Relaxed structures from a DFT study of the aqueous oxidation of the Si-Si bond of SiH(SiH3)2-SiH3 (a cluster model of silicon) by ClO⁻; 3 further explicit waters

They can include metastable forms and fragments. Learned potentials proposed many of the starting structures.

The reactants' complex (1 Cl, 16 H, 4 O and 4 Si atoms, charge -1, singlet), relaxed in B3LYP-D4 in a continuum of water:
25
pbc="F F F"
Si -2.109 -1.612 -1.066
Si -1.224 -1.347 1.085
Si -1.776 0.71 2.057
Si 1.094 -1.687 1.106
O -0.418 0.991 -0.685
Cl -1.393 2.108 -1.518
O 1.236 0.041 -2.497
O 3.352 1.43 -1.305
O 1.435 2.482 0.448
H -3.065 -0.534 -1.42
H -2.863 -2.899 -1.135
H -1.05 -1.687 -2.104
H -1.784 -2.437 1.946
H -2.733 1.489 1.234
H -0.574 1.537 2.334
H -2.436 0.474 3.376
H 1.455 -2.902 0.323
H 1.564 -1.898 2.504
H 1.839 -0.537 0.542
H 1.202 -0.925 -2.444
H 0.566 0.363 -1.812
H 2.71 0.865 -1.791
H 2.786 1.846 -0.616
H 1.488 2.218 1.378
H 0.698 1.91 0.06

The products' complex (1 Cl, 16 H, 4 O and 4 Si atoms, charge -1, singlet), relaxed in B3LYP-D4 in a continuum of water:
25
pbc="F F F"
Si -1.758 0.566 1.674
Si -0.281 -0.645 0.304
Si -1.222 -1.212 -1.775
Si -0.684 -3.456 1.625
O 0.059 -2.089 1.101
Cl -0.78 2.098 -1.193
O 3.492 2.008 -0.483
O 1.308 3.147 0.903
O 1.867 1.331 -2.695
H -2.102 -0.283 2.856
H -3.036 0.887 0.989
H -1.166 1.822 2.203
H 1.041 0.005 0.175
H -1.375 -2.698 -1.828
H -0.366 -0.825 -2.927
H -2.576 -0.632 -1.964
H -0.437 -3.625 3.078
H -0.14 -4.63 0.899
H -2.149 -3.373 1.386
H 3.001 1.718 -1.283
H 2.791 2.403 0.08
H 0.608 2.834 0.281
H 1.091 2.717 1.745
H 1.808 0.382 -2.883
H 1.005 1.55 -2.268

An intermediate (1 Cl, 16 H, 4 O and 4 Si atoms, charge -1, singlet), relaxed in B3LYP-D4 in a continuum of water:
25
pbc="F F F"
Si 1.059 -3.114 0.198
Si -0.038 -1.048 0.345
Si -1.981 -1.358 1.62
Si 1.341 0.434 1.56
O 0.866 1.752 0.041
Cl 1.556 3.321 0.194
O -1.349 1.766 -3.102
O -1.756 2.368 -0.373
O 1.372 1.176 -2.566
H 1.331 -3.655 1.557
H 0.239 -4.119 -0.534
H 2.362 -2.992 -0.511
H -0.474 -0.659 -1.026
H -2.819 -2.484 1.123
H -2.819 -0.126 1.593
H -1.633 -1.641 3.038
H 0.749 1.449 2.477
H 1.598 -0.645 2.632
H 2.766 0.653 1.181
H -0.399 1.526 -3.021
H -1.606 1.969 -2.177
H -0.826 2.104 -0.147
H -2.322 1.771 0.14
H 1.548 0.227 -2.648
H 1.233 1.325 -1.594
